Relaxed structures from a DFT study of gaseous GeMeF; name: fluoro(methyl)germanium

They can include metastable forms and fragments. An ion may have rearranged or come apart. Learned potentials proposed many of the starting structures.

The neutral form of GeMeF (1 C, 1 F, 1 Ge and 3 H atoms, singlet), relaxed in ωB97X-D3(BJ):
6
pbc="F F F"
Ge -0.184 -0.86 1.231
C -0.347 0.278 -0.377
H -1.385 0.49 -0.641
H 0.148 -0.219 -1.218
H 0.183 1.22 -0.201
F 1.585 -0.909 1.206

The cation of GeMeF (1 C, 1 F, 1 Ge and 3 H atoms, charge +1, doublet), relaxed in ωB97X-D3(BJ):
6
pbc="F F F"
Ge -0.148 -0.804 1.157
C -0.339 0.351 -0.48
H -1.397 0.497 -0.688
H 0.195 -0.229 -1.239
H 0.19 1.263 -0.188
F 1.499 -1.079 1.438

The anion of GeMeF (1 C, 1 F, 1 Ge and 3 H atoms, charge -1, doublet), relaxed in ωB97X-D3(BJ):
6
pbc="F F F"
Ge -0.216 -0.901 1.261
C -0.337 0.29 -0.393
H -1.39 0.485 -0.635
H 0.134 -0.192 -1.258
H 0.163 1.249 -0.221
F 1.646 -0.93 1.245
